Relaxed point defects in Bi2Te2Se (R-3m)

Each is one defect in a periodic cell, named by the atoms that it adds and removes. Nearby atoms may have rearranged, and its site needn't be the most stable one. Unless it was free, the lattice is the bulk crystal's, which may come from another functional.

One interstitial N atom (Bi20NSe10Te20, charge -3), loosely relaxed in r2SCAN+rVV10:
51
Lattice="10.7565 -3.7261 0 -4.3026 2.4841 -10.3111 0 14.9046 0" pbc="T T T"
N 4.357 7.455 -9.391
Bi 2.132 1.315 -8.473
Bi 6.428 1.327 -8.452
Bi 4.343 5.33 -8.5
Bi 2.491 8.505 -8.515
Bi 6.199 8.49 -8.516
Bi -0.004 12.339 -8.484
Bi -2.215 16.09 -8.496
Bi -0.062 4.919 -8.397
Bi -2.004 8.624 -8.421
Bi 4.276 12.519 -8.424
Te 6.382 11.173 -6.763
Te -0.045 14.87 -6.759
Te 4.259 0.126 -6.662
Te -2.265 3.659 -6.696
Te 2.121 3.754 -6.714
Te 6.501 3.782 -6.707
Te 0.058 7.356 -6.664
Te -2.105 11.111 -6.712
Te 2.147 11.197 -6.74
Te 4.356 7.523 -6.27
Te 0.014 2.424 -3.666
Te 4.314 2.494 -3.66
Te 2.13 6.194 -3.692
Te 4.28 9.971 -3.686
Te 8.618 9.967 -3.659
Te 2.192 13.685 -3.65
Te 6.463 -1.291 -3.638
Te 8.606 2.529 -3.527
Te 6.538 6.184 -3.505
Te -0.035 9.905 -3.519
Bi 2.141 1.244 -1.862
Bi 6.436 1.205 -1.891
Bi 0.02 4.948 -1.906
Bi 4.279 4.978 -1.89
Bi 2.185 8.691 -1.879
Bi 6.442 8.738 -1.895
Bi 0.007 12.44 -1.892
Bi 8.601 -2.452 -1.831
Bi 4.273 12.407 -1.837
Bi 8.601 4.954 -1.403
Se 6.177 3.58 -0.086
Se 0.284 7.213 -0.08
Se 8.572 7.809 -0.061
Se 2.125 11.161 -0.055
Se 4.272 -0.036 -0.012
Se 8.583 0.033 -0.018
Se 0.004 0.054 -0.018
Se 2.148 3.679 -0.007
Se 4.368 7.423 -0.024
Se 6.443 11.242 -0.029

One interstitial N atom (Bi20NSe10Te20, charge -1), loosely relaxed in r2SCAN+rVV10:
51
Lattice="10.7565 -3.7261 0 -4.3026 2.4841 -10.3111 0 14.9046 0" pbc="T T T"
Se -0.046 2.465 -10.294
Se -4.293 9.937 -10.305
Se 0.015 9.937 -10.286
Se 4.276 9.883 -10.26
Se -2.125 13.584 -10.281
Se 2.186 13.65 -10.245
Se 6.476 13.001 -10.096
Bi 6.444 1.226 -8.777
Bi -0.001 4.931 -8.48
Bi 4.309 4.958 -8.463
Bi 2.156 1.209 -8.442
Bi 2.134 8.637 -8.448
Bi -2.163 8.695 -8.422
Bi 6.461 8.689 -8.429
Bi 0.024 12.375 -8.42
Bi 4.2 12.347 -8.325
Bi -2.023 16.05 -8.343
Te 4.355 0.015 -6.758
Te 6.426 3.647 -6.773
Te -2.22 3.724 -6.799
Te 2.131 3.726 -6.706
Te -0.052 7.375 -6.69
Te 4.287 7.439 -6.678
Te -2.183 11.179 -6.654
Te 2.047 11.053 -6.588
Te 6.448 11.133 -6.633
Te 0.137 14.825 -6.579
Te 6.395 -1.222 -3.657
Te -0.005 2.584 -3.705
Te 4.313 2.553 -3.668
Te 0.03 9.738 -3.689
Te 8.572 2.49 -3.621
Te 2.203 6.214 -3.633
Te 6.516 6.268 -3.604
Te 4.346 9.956 -3.571
Te 8.673 9.966 -3.532
Te 2.139 13.659 -3.546
Bi 6.362 1.242 -1.933
Bi 4.349 4.973 -1.892
Bi 0.001 5.052 -1.897
Bi 0.009 12.235 -1.937
Bi 8.754 -2.374 -1.789
Bi 1.979 1.338 -1.797
Bi 8.597 4.956 -1.826
Bi 2.186 8.685 -1.829
Bi 6.48 8.735 -1.791
Bi 4.326 12.473 -1.827
N -0.015 1.059 -0.52
Se 8.565 0.082 -0.024
Se 6.445 3.722 -0.02
Se 2.187 3.807 -0.034

One interstitial N atom (Bi20NSe10Te20, charge +1, atomic moments summing to 1.3 μB), loosely relaxed in r2SCAN+rVV10:
51
Lattice="10.7565 -3.7261 0 -4.3026 2.4841 -10.3111 0 14.9046 0" pbc="T T T"
Bi 2.277 8.599 -8.664
Bi 4.306 5.071 -8.63
Bi 6.325 8.618 -8.609
Bi 6.446 1.261 -8.491
Bi -0.012 4.959 -8.482
Bi -2.107 8.678 -8.487
Bi -0.003 12.37 -8.473
Bi 4.293 12.426 -8.475
Bi -2.184 16.104 -8.463
Bi 2.146 1.251 -8.45
N 4.271 7.482 -7.848
Te 2.17 3.794 -6.755
Te 6.4 3.807 -6.772
Te 0.077 7.458 -6.772
Te 2.177 11.071 -6.78
Te -2.231 11.165 -6.758
Te 4.295 0.003 -6.717
Te -2.184 3.724 -6.729
Te 6.382 11.088 -6.745
Te -0.014 14.874 -6.721
Te 4.378 7.528 -5.824
Te 6.459 -1.285 -3.659
Te 0 2.463 -3.669
Te 4.304 2.472 -3.694
Te 8.624 2.47 -3.707
Te 2.123 6.179 -3.675
Te 0.042 9.95 -3.676
Te 8.625 9.962 -3.651
Te 2.193 13.674 -3.654
Te 6.508 6.223 -3.639
Te 4.307 10.024 -3.571
Bi 6.45 1.238 -1.956
Bi 8.605 -2.5 -1.881
Bi 2.142 1.26 -1.881
Bi -0.033 4.921 -1.9
Bi 4.286 4.946 -1.923
Bi 8.67 4.937 -1.934
Bi 2.16 8.705 -1.889
Bi 0.031 12.445 -1.906
Bi 6.457 8.735 -1.849
Bi 4.299 12.533 -1.796
Se 2.139 3.731 -0.057
Se 6.422 3.699 -0.133
Se 0.018 7.412 -0.093
Se 8.634 7.479 -0.104
Se 0.011 0.019 -0.026
Se 4.278 -0.001 -0.004
Se 8.582 0.095 -0.003
Se 4.352 7.415 -0.038
Se 2.102 11.111 -0.011
Se 6.441 11.191 -0.008

One interstitial N atom (Bi20NSe10Te20, charge -2, atomic moments summing to 0.6 μB), loosely relaxed in r2SCAN+rVV10:
51
Lattice="10.7565 -3.7261 0 -4.3026 2.4841 -10.3111 0 14.9046 0" pbc="T T T"
N 4.35 7.455 -9.306
Bi 2.132 1.298 -8.477
Bi 6.428 1.309 -8.469
Bi 4.336 5.265 -8.488
Bi 2.442 8.523 -8.488
Bi 6.251 8.51 -8.515
Bi -0.009 12.344 -8.485
Bi -2.213 16.085 -8.5
Bi -0.063 4.906 -8.418
Bi -2.013 8.625 -8.423
Bi 4.262 12.517 -8.423
Te 6.378 11.163 -6.769
Te -0.045 14.876 -6.761
Te 4.257 0.118 -6.667
Te -2.257 3.665 -6.704
Te 2.112 3.75 -6.722
Te 6.503 3.765 -6.714
Te 0.04 7.335 -6.661
Te -2.115 11.112 -6.704
Te 2.134 11.189 -6.72
Te 4.361 7.487 -6.285
Te 6.466 -1.261 -3.653
Te 0.002 2.436 -3.674
Te 4.307 2.497 -3.663
Te 2.166 6.209 -3.706
Te 4.298 9.954 -3.707
Te 8.618 9.97 -3.663
Te 2.182 13.687 -3.666
Te 8.603 2.601 -3.48
Te 6.579 6.161 -3.468
Te -0.066 9.885 -3.51
Bi 2.131 1.244 -1.872
Bi 6.424 1.22 -1.894
Bi 0.024 4.955 -1.915
Bi 4.285 4.967 -1.881
Bi 2.204 8.691 -1.894
Bi 6.453 8.748 -1.881
Bi 0 12.449 -1.904
Bi 4.269 12.413 -1.863
Bi 8.599 -2.446 -1.848
Bi 8.631 4.97 -1.358
Se 6.192 3.603 -0.07
Se 0.286 7.236 -0.081
Se 8.571 7.791 -0.057
Se 2.141 11.168 -0.068
Se -0.009 0.044 -0.029
Se 4.271 -0.046 -0.032
Se 8.599 0.04 -0.032
Se 2.135 3.684 -0.015
Se 4.366 7.428 -0.025
Se 6.436 11.24 -0.03

One interstitial N atom (Bi20NSe10Te20, atomic moments summing to 0.7 μB), loosely relaxed in r2SCAN+rVV10:
51
Lattice="10.7565 -3.7261 0 -4.3026 2.4841 -10.3111 0 14.9046 0" pbc="T T T"
Se -2.196 13.59 -10.267
Bi 2.223 8.524 -8.7
Bi 4.205 5.096 -8.645
Bi 2.153 1.265 -8.467
Bi 6.413 1.294 -8.509
Bi -0.048 4.952 -8.511
Bi -2.125 8.694 -8.5
Bi 0.041 12.344 -8.481
Bi 4.32 12.411 -8.481
Bi -2.16 16.116 -8.485
Bi 6.246 8.534 -8.27
N 4.082 7.353 -7.938
Te 2.129 3.802 -6.751
Te 6.357 3.859 -6.785
Te 0.062 7.44 -6.792
Te 2.228 11.01 -6.796
Te 4.277 0.014 -6.721
Te -2.198 3.748 -6.744
Te -2.063 11.131 -6.71
Te 6.459 11.221 -6.72
Te 0.003 14.865 -6.734
Te 4.568 7.66 -5.919
Te 6.453 -1.296 -3.661
Te 0.004 2.474 -3.676
Te 4.302 2.471 -3.716
Te 8.629 2.505 -3.709
Te 2.103 6.213 -3.682
Te 0.054 9.963 -3.658
Te 6.507 6.234 -3.643
Te 8.648 9.932 -3.634
Te 2.189 13.654 -3.631
Te 4.318 10.002 -3.547
Bi 6.455 1.217 -1.981
Bi 4.257 4.968 -1.981
Bi 8.609 -2.482 -1.874
Bi 2.139 1.26 -1.899
Bi -0.007 4.96 -1.922
Bi 8.686 4.955 -1.909
Bi 0.027 12.421 -1.858
Bi 2.155 8.712 -1.837
Bi 6.496 8.721 -1.824
Bi 4.286 12.493 -1.778
Se 6.39 3.678 -0.202
Se 8.578 0.017 -0.062
Se 2.124 3.738 -0.062
Se -0.005 7.438 -0.051
Se 4.294 7.427 -0.079
Se 8.658 7.47 -0.055
Se 0.021 0.037 -0.024
Se 4.305 0.015 -0.044
Se 6.483 11.196 -0.02

One interstitial N atom (Bi20NSe10Te20, charge +2, atomic moments summing to 0.7 μB), loosely relaxed in r2SCAN+rVV10:
51
Lattice="10.7565 -3.7261 0 -4.3026 2.4841 -10.3111 0 14.9046 0" pbc="T T T"
Se 4.323 2.622 -10.305
Bi 2.274 8.623 -8.652
Bi 4.343 5.065 -8.578
Bi 6.359 8.633 -8.554
Bi 2.14 1.213 -8.458
Bi 6.458 1.237 -8.493
Bi 0.002 4.976 -8.473
Bi -2.101 8.674 -8.493
Bi 0.002 12.356 -8.509
Bi 4.295 12.425 -8.507
Bi -2.184 16.098 -8.482
N 4.247 7.502 -7.682
Te 2.186 3.758 -6.769
Te 6.436 3.781 -6.757
Te 0.073 7.453 -6.764
Te 2.169 11.1 -6.783
Te -2.218 11.168 -6.755
Te 4.3 -0.01 -6.731
Te -2.166 3.686 -6.741
Te 6.384 11.101 -6.733
Te -0.018 14.862 -6.746
Te 4.094 7.648 -5.69
Te 6.467 -1.254 -3.675
Te 4.314 2.47 -3.697
Te 8.63 2.472 -3.699
Te 2.161 6.123 -3.712
Te 6.505 6.206 -3.677
Te 0.046 9.94 -3.691
Te 8.634 9.944 -3.682
Te 2.182 13.7 -3.671
Te -0.011 2.513 -3.648
Te 4.319 10.016 -3.6
Bi 6.457 1.268 -1.962
Bi 8.599 -2.54 -1.911
Bi 2.131 1.288 -1.895
Bi 4.328 4.93 -1.913
Bi 8.654 4.952 -1.949
Bi 2.154 8.705 -1.898
Bi 6.487 8.692 -1.87
Bi 0.036 12.438 -1.927
Bi -0.073 4.934 -1.838
Bi 4.316 12.616 -1.832
Se 2.154 3.738 -0.067
Se 6.445 3.698 -0.107
Se 0.015 7.414 -0.074
Se 8.623 7.467 -0.102
Se 0 0.017 -0.046
Se 4.273 -0.024 -0.029
Se 4.375 7.399 -0.045
Se 2.067 11.047 -0.031
Se 6.449 11.177 -0.045
